Relaxed structures from a DFT study of Co substituting for Al at the Σ3 (112)[1-10] symmetric tilt grain boundary in CsCl-type RuAl

They can include metastable forms and reference structures, such as a clean host or a free molecule. Learned potentials proposed many of the starting structures, and made any amorphous part.

A periodic cell (Al63CoRu64, net moment 4 μB), relaxed in r2SCAN:
128
Lattice="11.9321 0 0 0 11.9321 0 0 0 11.9321" pbc="T T T"
Ru 0.016 0.018 0.017
Ru 2.965 0.018 0.017
Ru 0.016 2.965 0.017
Ru 2.965 2.965 0.017
Ru 5.965 5.965 0.003
Ru 8.949 5.965 0.003
Ru 5.965 8.95 0.003
Ru 8.949 8.95 0.003
Co 1.49 1.491 1.492
Al 4.49 1.491 1.492
Al 7.457 1.491 1.492
Al 10.423 1.491 1.493
Al 1.491 4.489 1.492
Al 4.471 4.472 1.492
Al 7.457 4.469 1.492
Al 10.442 4.472 1.493
Al 1.49 7.457 1.492
Al 4.469 7.458 1.492
Al 7.457 7.457 1.492
Al 10.444 7.457 1.492
Al 1.491 10.426 1.492
Al 4.471 10.443 1.492
Al 7.457 10.446 1.492
Al 10.442 10.443 1.492
Ru 0.016 0.018 2.968
Ru 2.965 0.018 2.967
Ru 0.017 2.965 2.967
Ru 2.966 2.965 2.967
Ru 5.961 2.986 2.987
Ru 8.952 2.987 2.988
Ru 2.986 5.963 2.987
Ru 5.964 5.965 2.982
Ru 8.949 5.965 2.982
Ru 11.928 5.962 2.987
Ru 8.948 8.95 2.982
Ru 2.986 8.953 2.987
Ru 5.965 8.95 2.982
Ru 11.928 8.953 2.987
Ru 5.961 11.929 2.987
Ru 8.952 11.928 2.987
Al 1.49 1.492 4.491
Al 4.472 1.492 4.473
Al 7.456 1.491 4.47
Al 10.441 1.492 4.473
Al 1.49 4.472 4.472
Al 4.477 4.477 4.477
Al 7.456 4.476 4.476
Al 10.437 4.477 4.477
Al 1.49 7.457 4.47
Al 4.476 7.458 4.476
Al 7.456 7.457 4.472
Al 10.438 7.457 4.476
Al 1.491 10.443 4.471
Al 4.477 10.437 4.477
Al 7.456 10.439 4.476
Al 10.437 10.437 4.477
Ru 5.964 0.002 5.966
Ru 8.949 0.002 5.966
Ru 2.986 2.987 5.963
Ru 5.964 2.981 5.967
Ru 8.948 2.981 5.966
Ru 11.928 2.986 5.963
Ru 0.001 5.965 5.966
Ru 2.98 5.965 5.966
Ru 5.966 5.967 5.968
Ru 8.947 5.967 5.968
Ru 0.001 8.95 5.966
Ru 2.98 8.95 5.966
Ru 5.966 8.948 5.968
Ru 8.947 8.948 5.968
Ru 2.986 11.928 5.963
Ru 11.928 11.928 5.962
Al 1.491 1.491 7.458
Al 4.468 1.491 7.458
Al 7.457 1.491 7.458
Al 10.445 1.491 7.458
Al 1.49 4.469 7.458
Al 4.475 4.476 7.458
Al 7.457 4.471 7.458
Al 10.438 4.476 7.458
Al 1.491 7.457 7.458
Al 4.47 7.457 7.458
Al 7.457 7.457 7.458
Al 10.443 7.458 7.458
Al 1.491 10.446 7.458
Al 4.475 10.439 7.459
Al 7.457 10.444 7.458
Al 10.438 10.439 7.458
Ru 8.949 0.002 8.95
Ru 5.966 5.967 8.948
Ru 8.947 5.967 8.948
Ru 5.966 8.948 8.948
Ru 8.947 8.948 8.948
Ru 5.965 0.002 8.95
Ru 2.986 2.987 8.954
Ru 5.964 2.981 8.951
Ru 8.949 2.981 8.95
Ru 11.927 2.987 8.954
Ru 0.001 5.965 8.951
Ru 2.98 5.965 8.95
Ru 0.001 8.95 8.95
Ru 2.98 8.95 8.95
Ru 2.985 11.929 8.954
Ru 11.927 11.928 8.954
Al 1.491 1.491 10.425
Al 4.472 1.491 10.444
Al 7.457 1.491 10.447
Al 10.441 1.491 10.444
Al 1.491 4.472 10.445
Al 4.477 4.478 10.439
Al 7.457 4.476 10.44
Al 10.436 4.478 10.439
Al 1.491 7.458 10.447
Al 4.475 7.458 10.44
Al 7.457 7.457 10.445
Al 10.438 7.457 10.44
Al 1.491 10.443 10.445
Al 4.476 10.438 10.439
Al 7.457 10.439 10.44
Al 10.436 10.438 10.439
Ru 5.962 2.987 11.929
Ru 8.952 2.986 11.929
Ru 2.986 5.963 11.93
Ru 11.928 5.962 11.929
Ru 2.986 8.953 11.93
Ru 11.928 8.953 11.929
Ru 5.962 11.928 11.929
Ru 8.952 11.929 11.93

A periodic cell (Al87CoRu88, net moment 3.1 μB), relaxed in r2SCAN with the first 24 atoms held:
176
Lattice="8.4373 5.1668 0 -8.4373 5.1668 0 0 0 27.0687" pbc="T T T"
Al 1.055 0.953 0
Ru -3.164 3.517 0
Ru 1.055 3.517 0
Ru 5.273 3.517 0
Al -3.164 6.119 0
Al 1.055 6.119 0
Al 5.273 6.119 0
Ru 1.055 8.684 0
Ru -5.273 5.135 1.256
Ru -1.054 5.135 1.256
Ru 3.164 5.135 1.256
Ru 7.382 5.135 1.256
Al -1.054 2.572 1.362
Al 3.164 2.572 1.362
Al -1.055 7.739 1.362
Al 3.164 7.739 1.362
Al -1.054 2.572 25.707
Al 3.164 2.572 25.707
Al -1.055 7.739 25.707
Al 3.164 7.739 25.707
Ru -5.273 5.135 25.813
Ru -1.054 5.135 25.813
Ru 3.164 5.135 25.813
Ru 7.382 5.135 25.813
Ru 1.054 1.679 2.457
Al -3.165 4.267 2.517
Al 1.053 4.267 2.517
Al 5.272 4.267 2.518
Ru -3.166 6.846 2.456
Ru 1.054 6.846 2.456
Ru 5.272 6.846 2.457
Al 1.053 9.434 2.518
Al -1.056 0.874 3.746
Ru -5.274 3.452 3.738
Ru -1.056 3.453 3.739
Ru 3.162 3.452 3.738
Al -5.274 6.041 3.747
Al -1.056 6.041 3.744
Al 3.162 6.041 3.746
Ru -1.056 8.619 3.737
Al -3.165 2.57 4.922
Al 1.053 2.57 4.923
Ru -7.382 5.161 4.932
Ru -3.163 5.161 4.931
Ru 1.053 5.16 4.931
Ru 5.272 5.161 4.932
Al -3.166 7.737 4.921
Al 1.054 7.737 4.921
Ru -1.056 1.736 6.17
Al -5.271 4.323 6.171
Al -1.055 4.32 6.173
Al 3.162 4.322 6.17
Ru -5.275 6.904 6.171
Ru -1.055 6.901 6.166
Ru 3.164 6.904 6.171
Al -1.054 9.487 6.168
Al 1.053 0.848 7.368
Ru -3.164 3.431 7.369
Ru 1.056 3.431 7.37
Ru 5.272 3.432 7.364
Al -3.163 6.014 7.366
Al 1.053 6.014 7.366
Al 5.274 6.015 7.368
Ru 1.057 8.598 7.364
Al -1.054 2.596 8.616
Al 3.169 2.6 8.617
Ru -5.272 5.176 8.605
Ru -1.055 5.173 8.607
Ru 3.162 5.176 8.605
Ru 7.383 5.169 8.599
Al -1.054 7.761 8.6
Al 3.161 7.767 8.617
Ru 1.062 1.719 9.803
Al -3.163 4.297 9.79
Al 1.055 4.296 9.79
Al 5.276 4.296 9.786
Ru -3.156 6.889 9.801
Ru 1.049 6.888 9.801
Ru 5.268 6.886 9.803
Al 1.054 9.463 9.787
Al -1.054 0.915 10.995
Al -5.274 6.07 11.02
Al -1.054 6.064 11.023
Al 3.167 6.07 11.02
Ru -5.278 3.496 11.083
Ru -1.054 3.494 11.089
Ru 3.169 3.497 11.083
Ru -1.055 8.66 11.082
Al -3.166 2.602 12.172
Al 1.057 2.602 12.172
Al -3.17 7.765 12.179
Al 1.06 7.766 12.179
Ru -7.447 5.194 12.286
Ru -3.167 5.203 12.275
Ru 1.056 5.202 12.275
Ru 5.337 5.192 12.287
Ru -1.055 1.603 13.534
Al -5.292 4.227 13.533
Al 3.178 4.227 13.533
Al -1.057 4.252 13.533
Ru -5.307 6.812 13.534
Ru 3.194 6.813 13.534
Ru -1.057 6.915 13.533
Co -1.053 9.4 13.533
Ru -7.449 5.197 14.78
Ru -3.169 5.205 14.792
Ru 1.054 5.205 14.792
Ru 5.335 5.195 14.779
Al -3.166 2.604 14.895
Al 1.057 2.605 14.895
Al -3.17 7.768 14.887
Al 1.06 7.769 14.887
Ru -5.277 3.499 15.983
Ru -1.054 3.497 15.976
Ru 3.17 3.499 15.983
Al -5.276 6.073 16.049
Al -1.056 6.066 16.044
Al 3.165 6.073 16.048
Ru -1.054 8.663 15.985
Al -1.056 0.918 16.073
Ru 1.06 1.722 17.264
Al -3.162 4.299 17.277
Al 1.056 4.299 17.277
Al 5.276 4.299 17.281
Ru -3.158 6.891 17.265
Ru 1.047 6.891 17.265
Ru 5.267 6.889 17.264
Al 1.055 9.465 17.28
Al -1.055 2.599 18.452
Al 3.167 2.602 18.451
Ru -5.271 5.178 18.462
Ru -1.054 5.175 18.46
Ru 3.163 5.178 18.462
Ru 7.383 5.172 18.469
Al -1.056 7.764 18.467
Al 3.159 7.769 18.45
Al 1.055 0.849 19.7
Ru -3.166 3.432 19.698
Ru 1.055 3.432 19.698
Ru 5.27 3.433 19.704
Al -3.162 6.015 19.701
Al 1.055 6.016 19.702
Al 5.276 6.016 19.7
Ru 1.055 8.6 19.703
Ru -1.054 1.736 20.899
Al -5.274 4.324 20.898
Al -1.056 4.321 20.895
Al 3.16 4.324 20.898
Ru -5.274 6.905 20.898
Ru -1.054 6.903 20.902
Ru 3.166 6.905 20.898
Al -1.056 9.488 20.9
Al -3.163 2.57 22.146
Al 1.055 2.57 22.146
Ru -7.384 5.161 22.136
Ru -3.165 5.161 22.137
Ru 1.052 5.161 22.137
Ru 5.271 5.161 22.137
Al -3.164 7.737 22.147
Al 1.056 7.737 22.147
Al -1.057 0.874 23.322
Ru -5.273 3.452 23.331
Ru -1.055 3.452 23.33
Ru 3.163 3.452 23.331
Al -5.275 6.041 23.322
Al -1.057 6.041 23.324
Al 3.16 6.041 23.322
Ru -1.055 8.618 23.332
Ru 1.053 1.678 24.613
Al -3.164 4.267 24.551
Al 1.054 4.267 24.551
Al 5.273 4.267 24.551
Ru -3.166 6.845 24.614
Ru 1.053 6.845 24.613
Ru 5.272 6.845 24.613
Al 1.054 9.434 24.551

A periodic cell (Al87CoRu88, net moment 4 μB), relaxed in r2SCAN with the first 24 atoms held:
176
Lattice="8.4373 5.1668 0 -8.4373 5.1668 0 0 0 27.0687" pbc="T T T"
Al 1.055 0.953 0
Ru -3.164 3.517 0
Ru 1.055 3.517 0
Ru 5.273 3.517 0
Al -3.164 6.119 0
Al 1.055 6.119 0
Al 5.273 6.119 0
Ru 1.055 8.684 0
Ru -5.273 5.135 1.256
Ru -1.054 5.135 1.256
Ru 3.164 5.135 1.256
Ru 7.382 5.135 1.256
Al -1.054 2.572 1.362
Al 3.164 2.572 1.362
Al -1.055 7.739 1.362
Al 3.164 7.739 1.362
Al -1.054 2.572 25.707
Al 3.164 2.572 25.707
Al -1.055 7.739 25.707
Al 3.164 7.739 25.707
Ru -5.273 5.135 25.813
Ru -1.054 5.135 25.813
Ru 3.164 5.135 25.813
Ru 7.382 5.135 25.813
Ru 1.053 1.678 2.457
Al -3.165 4.267 2.518
Al 1.053 4.267 2.518
Al 5.272 4.267 2.519
Ru -3.166 6.845 2.456
Ru 1.054 6.845 2.457
Ru 5.272 6.845 2.458
Al 1.054 9.433 2.518
Al -1.057 0.874 3.748
Ru -5.273 3.451 3.739
Ru -1.057 3.451 3.74
Ru 3.162 3.452 3.739
Al -5.275 6.041 3.747
Al -1.056 6.041 3.747
Al 3.163 6.041 3.748
Ru -1.055 8.619 3.739
Al -3.165 2.567 4.927
Al 1.053 2.568 4.923
Ru -7.383 5.159 4.932
Ru -3.165 5.159 4.933
Ru 1.054 5.159 4.933
Ru 5.273 5.157 4.936
Al -3.165 7.735 4.922
Al 1.054 7.735 4.923
Ru -1.054 1.734 6.174
Al -5.272 4.32 6.171
Al -1.055 4.321 6.171
Al 3.165 4.319 6.174
Ru -5.273 6.903 6.171
Ru -1.056 6.903 6.171
Ru 3.162 6.9 6.174
Al -1.055 9.486 6.175
Al 1.058 0.846 7.367
Ru -3.163 3.433 7.371
Ru 1.052 3.432 7.367
Ru 5.274 3.423 7.374
Al -3.164 6.017 7.372
Al 1.05 6.013 7.368
Al 5.273 6.013 7.37
Ru 1.059 8.599 7.367
Al -1.058 2.601 8.617
Al 3.164 2.599 8.615
Ru -5.263 5.181 8.604
Ru -1.065 5.181 8.605
Ru 3.158 5.174 8.609
Ru 7.388 5.174 8.609
Al -1.052 7.766 8.615
Al 3.169 7.769 8.617
Ru 1.052 1.723 9.798
Al -3.163 4.299 9.795
Al 1.045 4.296 9.782
Al 5.274 4.305 9.782
Ru 1.059 6.889 9.799
Ru 5.274 6.885 9.807
Al 1.067 9.463 9.781
Ru -3.164 6.907 9.856
Al -1.058 0.902 11.019
Al -5.291 6.061 11.015
Al -1.037 6.062 11.016
Al 3.168 6.067 11.019
Ru -5.266 3.49 11.085
Ru -1.061 3.491 11.085
Ru 3.174 3.482 11.089
Ru -1.063 8.65 11.089
Al -3.164 2.591 12.184
Al 1.046 2.586 12.171
Co -3.164 7.776 12.24
Al 1.062 7.753 12.172
Ru -7.398 5.185 12.266
Ru -3.167 5.236 12.273
Ru 1.068 5.184 12.266
Ru 5.273 5.157 12.264
Ru -1.065 1.653 13.534
Al -5.28 4.228 13.533
Al -1.053 4.228 13.532
Al 3.17 4.226 13.545
Ru -5.27 6.832 13.514
Ru -1.062 6.833 13.515
Ru 3.17 6.821 13.534
Al -1.065 9.393 13.545
Ru -7.388 5.21 14.784
Ru -3.167 5.194 14.793
Ru 1.054 5.209 14.784
Ru 5.27 5.211 14.802
Al -3.164 7.776 14.849
Al -3.163 2.598 14.898
Al 1.058 2.602 14.89
Al 1.053 7.769 14.889
Ru -5.272 3.493 15.984
Ru -1.054 3.493 15.983
Ru 3.166 3.487 15.989
Al -5.277 6.068 16.036
Al -1.053 6.068 16.036
Ru -1.055 8.654 15.989
Al -1.056 0.903 16.05
Al 3.162 6.069 16.05
Ru -3.165 6.887 17.249
Ru 1.056 1.72 17.267
Al -3.162 4.296 17.28
Al 1.055 4.297 17.271
Al 5.275 4.297 17.273
Ru 1.052 6.887 17.267
Ru 5.272 6.886 17.271
Al 1.058 9.465 17.271
Al -1.055 2.602 18.451
Al 3.166 2.599 18.452
Ru -5.272 5.178 18.458
Ru -1.054 5.179 18.459
Ru 3.163 5.176 18.462
Ru 7.385 5.176 18.462
Al -1.059 7.766 18.452
Al 3.162 7.769 18.451
Al 1.056 0.849 19.701
Ru -3.165 3.434 19.701
Ru 1.054 3.434 19.697
Ru 5.272 3.433 19.697
Al -3.163 6.018 19.694
Al 1.055 6.016 19.702
Al 5.274 6.014 19.701
Ru 1.053 8.601 19.697
Ru -1.055 1.739 20.897
Al -5.276 4.324 20.894
Al -1.056 4.324 20.895
Al 3.162 4.323 20.896
Ru -5.273 6.905 20.897
Ru -1.055 6.905 20.896
Ru 3.165 6.906 20.897
Al -1.056 9.49 20.896
Al -3.164 2.57 22.147
Al 1.054 2.571 22.144
Ru -7.384 5.161 22.136
Ru -3.166 5.162 22.133
Ru 1.053 5.161 22.136
Ru 5.272 5.161 22.135
Al -3.164 7.737 22.145
Al 1.055 7.737 22.144
Al -1.057 0.875 23.321
Ru -5.274 3.452 23.33
Ru -1.056 3.452 23.33
Ru 3.163 3.452 23.33
Al -5.275 6.041 23.322
Al -1.058 6.041 23.322
Al 3.161 6.041 23.321
Ru -1.055 8.618 23.329
Al -3.165 4.268 24.55
Al 5.273 4.267 24.55
Ru 1.053 1.678 24.612
Al 1.054 4.266 24.55
Ru -3.166 6.845 24.612
Ru 1.053 6.844 24.612
Ru 5.272 6.845 24.613
Al 1.054 9.433 24.551

A periodic cell (Al87CoRu88, net moment 4.6 μB), relaxed in r2SCAN with the first 24 atoms held:
176
Lattice="8.4373 5.1668 0 -8.4373 5.1668 0 0 0 27.0687" pbc="T T T"
Al 1.055 0.953 0
Ru -3.164 3.517 0
Ru 1.055 3.517 0
Ru 5.273 3.517 0
Al -3.164 6.119 0
Al 1.055 6.119 0
Al 5.273 6.119 0
Ru 1.055 8.684 0
Ru -5.273 5.135 1.256
Ru -1.054 5.135 1.256
Ru 3.164 5.135 1.256
Ru 7.382 5.135 1.256
Al -1.054 2.572 1.362
Al 3.164 2.572 1.362
Al -1.055 7.739 1.362
Al 3.164 7.739 1.362
Al -1.054 2.572 25.707
Al 3.164 2.572 25.707
Al -1.055 7.739 25.707
Al 3.164 7.739 25.707
Ru -5.273 5.135 25.813
Ru -1.054 5.135 25.813
Ru 3.164 5.135 25.813
Ru 7.382 5.135 25.813
Ru 1.053 1.681 2.455
Al -3.165 4.27 2.518
Al 1.054 4.27 2.518
Al 5.272 4.269 2.518
Ru -3.166 6.848 2.457
Ru 1.054 6.848 2.457
Ru 5.273 6.847 2.455
Al 1.053 9.436 2.518
Al -1.056 0.877 3.749
Ru -5.275 3.456 3.738
Ru -1.055 3.454 3.735
Ru 3.164 3.456 3.739
Al -5.276 6.045 3.747
Al -1.056 6.043 3.745
Al 3.163 6.045 3.747
Ru -1.056 8.62 3.741
Al -3.164 2.574 4.92
Al 1.053 2.574 4.92
Ru -7.383 5.164 4.934
Ru -3.165 5.167 4.932
Ru 1.055 5.166 4.933
Ru 5.273 5.163 4.934
Al -3.164 7.742 4.926
Al 1.053 7.742 4.926
Ru -1.055 1.744 6.173
Al -5.272 4.329 6.172
Al -1.054 4.328 6.162
Al 3.162 4.33 6.172
Ru -5.277 6.913 6.17
Ru -1.055 6.904 6.172
Ru 3.166 6.913 6.17
Al -1.055 9.493 6.174
Al 1.053 0.859 7.367
Ru -3.156 3.447 7.364
Ru 1.049 3.446 7.364
Ru 5.267 3.441 7.374
Al -3.165 6.027 7.366
Al 1.056 6.027 7.367
Al 5.274 6.026 7.366
Ru 1.061 8.608 7.375
Al -1.054 2.615 8.615
Al 3.158 2.613 8.613
Ru -5.273 5.194 8.604
Ru -1.055 5.199 8.623
Ru 3.163 5.194 8.605
Ru 7.382 5.188 8.609
Al -1.054 7.786 8.601
Al 3.171 7.78 8.612
Ru 1.048 1.732 9.801
Al -3.169 4.303 9.784
Al 1.06 4.304 9.785
Al 5.271 4.31 9.791
Ru -3.138 6.891 9.81
Ru 1.029 6.892 9.812
Ru 5.28 6.899 9.801
Al 1.058 9.477 9.79
Al -1.055 0.91 11.019
Al -5.275 6.082 11.01
Co -1.055 6.063 11.035
Al 3.165 6.082 11.01
Ru -5.271 3.502 11.075
Ru -1.055 3.528 11.082
Ru 3.161 3.501 11.076
Ru -1.054 8.644 11.07
Al -3.164 2.62 12.177
Al 1.053 2.62 12.177
Al -3.17 7.794 12.179
Al 1.059 7.795 12.18
Ru -7.389 5.222 12.271
Ru -3.151 5.231 12.261
Ru 1.039 5.232 12.262
Ru 5.275 5.223 12.271
Ru -1.057 1.662 13.527
Al -5.284 4.213 13.531
Al -1.057 4.229 13.542
Al 3.169 4.213 13.531
Ru -5.275 6.813 13.525
Ru -1.056 6.835 13.498
Ru 3.161 6.812 13.525
Al -1.058 9.399 13.53
Ru -7.385 5.187 14.794
Ru -3.177 5.184 14.778
Ru 1.062 5.184 14.779
Ru 5.269 5.187 14.795
Al -3.165 2.583 14.896
Al 1.056 2.582 14.896
Al -3.153 7.745 14.892
Al 1.045 7.745 14.893
Al -1.056 0.894 16.044
Ru -5.278 3.479 15.985
Ru -1.054 3.481 15.986
Ru 3.17 3.48 15.985
Al -5.276 6.059 16.047
Al -1.056 6.06 16.026
Al 3.163 6.059 16.047
Ru -1.054 8.65 15.988
Ru 1.054 1.707 17.27
Al -3.165 4.285 17.271
Al 1.059 4.284 17.271
Al 5.277 4.282 17.28
Ru -3.162 6.87 17.266
Ru 1.051 6.87 17.266
Ru 5.272 6.874 17.27
Al 1.055 9.449 17.28
Al -1.056 2.593 18.452
Al 3.165 2.59 18.45
Ru -5.273 5.166 18.462
Ru -1.054 5.169 18.455
Ru 3.165 5.166 18.462
Ru 7.383 5.169 18.463
Al -1.056 7.759 18.451
Al 3.16 7.757 18.45
Al 1.056 0.84 19.703
Ru -3.167 3.424 19.698
Ru 1.054 3.424 19.698
Ru 5.272 3.423 19.701
Al -3.163 6.006 19.701
Al 1.055 6.006 19.701
Al 5.273 6.006 19.703
Ru 1.052 8.59 19.701
Ru -1.055 1.733 20.898
Al -5.276 4.317 20.896
Al -1.057 4.317 20.892
Al 3.162 4.316 20.896
Ru -5.273 6.899 20.897
Ru -1.055 6.899 20.897
Ru 3.163 6.899 20.897
Al -1.057 9.484 20.897
Al -3.165 2.564 22.145
Al 1.055 2.564 22.145
Ru -7.384 5.155 22.137
Ru -3.166 5.155 22.135
Ru 1.052 5.155 22.136
Ru 5.271 5.155 22.137
Al -3.164 7.731 22.147
Al 1.054 7.731 22.147
Al -1.058 0.87 23.322
Ru -5.274 3.448 23.33
Ru -1.055 3.448 23.329
Ru 3.163 3.448 23.33
Al -5.276 6.038 23.322
Al -1.058 6.037 23.322
Al 3.16 6.038 23.322
Ru -1.055 8.615 23.33
Ru 1.053 1.676 24.613
Al -3.164 4.264 24.551
Al 1.054 4.264 24.551
Al 5.273 4.264 24.551
Ru -3.166 6.842 24.613
Ru 1.053 6.842 24.613
Ru 5.271 6.842 24.613
Al 1.054 9.431 24.551

A slab (Al87CoRu88, net moment 13.6 μB), relaxed in r2SCAN with the first 24 atoms held:
176
Lattice="8.4373 5.1668 0 -8.4373 5.1668 0 0 0 38.54" pbc="T T F"
Al -1.054 2.571 17.3
Al 3.165 2.571 17.3
Al -1.054 7.738 17.3
Al 3.165 7.738 17.3
Ru -5.272 5.135 17.399
Ru -1.054 5.135 17.399
Ru 3.165 5.136 17.399
Ru 7.383 5.135 17.399
Al 1.055 0.956 18.665
Ru -3.163 3.521 18.657
Ru 1.055 3.522 18.657
Ru 5.274 3.521 18.657
Al -3.163 6.123 18.665
Al 1.055 6.123 18.665
Al 5.274 6.123 18.665
Ru 1.055 8.688 18.657
Ru -5.272 5.139 19.915
Ru -1.054 5.139 19.915
Ru 3.165 5.139 19.915
Ru 7.383 5.139 19.915
Al -1.054 2.576 20.02
Al 3.165 2.576 20.02
Al -1.054 7.743 20.02
Al 3.165 7.743 20.02
Al -3.164 2.491 6.499
Al 1.052 2.491 6.5
Ru -7.396 5.077 6.542
Ru 5.288 5.077 6.54
Al -3.121 7.646 6.484
Al 1.008 7.647 6.484
Ru -3.127 5.097 6.578
Ru 1.02 5.098 6.578
Ru -5.291 3.546 7.508
Ru 3.179 3.547 7.508
Ru -1.056 3.568 7.547
Ru -1.056 8.709 7.548
Al -1.055 0.961 7.646
Al -5.283 6.117 7.647
Co -1.054 6.142 7.587
Al 3.178 6.116 7.647
Ru 1.05 1.72 8.863
Al -3.186 4.276 8.916
Al 1.077 4.275 8.917
Al 5.269 4.294 8.914
Ru -3.158 6.876 8.858
Ru 1.05 6.875 8.857
Ru 5.28 6.888 8.863
Al 1.06 9.46 8.915
Al -1.053 2.617 10.041
Al 3.158 2.625 10.023
Ru -1.055 5.21 9.999
Al -1.053 7.789 10.037
Al 3.172 7.792 10.023
Ru -5.273 5.2 10.063
Ru 3.164 5.2 10.063
Ru 7.383 5.186 10.062
Al 1.053 0.855 11.299
Ru -3.159 3.44 11.292
Ru 1.05 3.439 11.292
Ru 5.268 3.431 11.286
Al -3.159 6.02 11.299
Al 1.051 6.019 11.298
Al 5.277 6.022 11.299
Ru 1.061 8.597 11.286
Ru -1.054 1.73 12.483
Al -5.272 4.318 12.492
Al -1.055 4.32 12.485
Al 3.162 4.318 12.492
Ru -5.274 6.9 12.477
Ru -1.054 6.891 12.477
Ru 3.166 6.899 12.476
Al -1.055 9.48 12.492
Al -3.164 2.565 13.736
Al 1.056 2.565 13.737
Ru -7.383 5.155 13.727
Ru -3.163 5.156 13.729
Ru 1.053 5.156 13.729
Ru 5.272 5.154 13.727
Al -3.162 7.732 13.734
Al 1.055 7.731 13.734
Al -1.056 0.872 14.909
Ru -5.273 3.45 14.922
Ru -1.054 3.449 14.92
Ru 3.165 3.45 14.922
Al -5.275 6.041 14.907
Al -1.056 6.04 14.91
Al 3.163 6.042 14.907
Ru -1.054 8.614 14.92
Al -3.164 4.266 16.141
Al 1.054 4.266 16.141
Al 5.274 4.266 16.141
Al 1.054 9.433 16.141
Ru 1.054 1.68 16.206
Ru -3.166 6.846 16.205
Ru 1.054 6.846 16.206
Ru 5.272 6.846 16.205
Ru 1.054 1.69 21.119
Ru -3.165 6.856 21.119
Ru 1.054 6.857 21.119
Ru 5.273 6.856 21.119
Al -3.164 4.277 21.177
Al 1.054 4.277 21.177
Al 5.273 4.277 21.177
Al 1.055 9.444 21.177
Al -1.056 0.877 22.4
Ru -5.273 3.458 22.395
Ru -1.055 3.457 22.395
Ru 3.164 3.458 22.395
Al -5.275 6.044 22.4
Al -1.056 6.044 22.4
Al 3.162 6.044 22.4
Ru -1.055 8.624 22.395
Al -3.164 2.584 23.592
Al 1.055 2.584 23.592
Ru -7.383 5.172 23.595
Ru -3.164 5.172 23.595
Ru 1.054 5.172 23.595
Ru 5.273 5.172 23.595
Al -3.164 7.751 23.592
Al 1.055 7.751 23.592
Ru -1.054 1.735 24.824
Al -5.273 4.318 24.824
Al -1.054 4.318 24.823
Al 3.164 4.318 24.824
Ru -5.272 6.902 24.823
Ru -1.054 6.902 24.823
Ru 3.165 6.902 24.823
Al -1.054 9.485 24.824
Al 1.056 0.861 26.032
Ru -3.163 3.444 26.049
Ru 1.056 3.444 26.049
Ru 5.274 3.444 26.049
Al -3.163 6.028 26.032
Al 1.056 6.028 26.032
Al 5.274 6.028 26.032
Ru 1.056 8.61 26.049
Al -1.053 2.589 27.25
Al 3.165 2.589 27.25
Ru -5.272 5.167 27.255
Ru -1.053 5.167 27.254
Ru 3.165 5.167 27.255
Ru 7.384 5.167 27.254
Al -1.053 7.756 27.25
Al 3.165 7.756 27.25
Ru 1.056 1.742 28.466
Al -3.162 4.338 28.51
Al 1.056 4.338 28.51
Al 5.275 4.338 28.51
Ru -3.163 6.909 28.466
Ru 1.056 6.909 28.466
Ru 5.274 6.909 28.466
Al 1.056 9.505 28.51
Al -1.054 0.859 29.638
Al -5.272 6.027 29.638
Al -1.054 6.026 29.637
Al 3.165 6.027 29.639
Ru -5.272 3.454 29.676
Ru -1.053 3.453 29.677
Ru 3.165 3.454 29.677
Ru -1.053 8.62 29.677
Al -3.163 2.675 30.885
Al 1.057 2.675 30.885
Al -3.163 7.842 30.885
Al 1.057 7.842 30.885
Ru -7.383 5.276 31.016
Ru -3.164 5.277 31.016
Ru 1.053 5.276 31.016
Ru 5.273 5.276 31.016
Ru -1.053 1.643 32.009
Al -5.274 4.206 32.041
Al -1.056 4.205 32.042
Al 3.163 4.207 32.041
Ru -5.272 6.811 32.01
Ru -1.053 6.81 32.008
Ru 3.166 6.811 32.01
Al -1.056 9.372 32.041
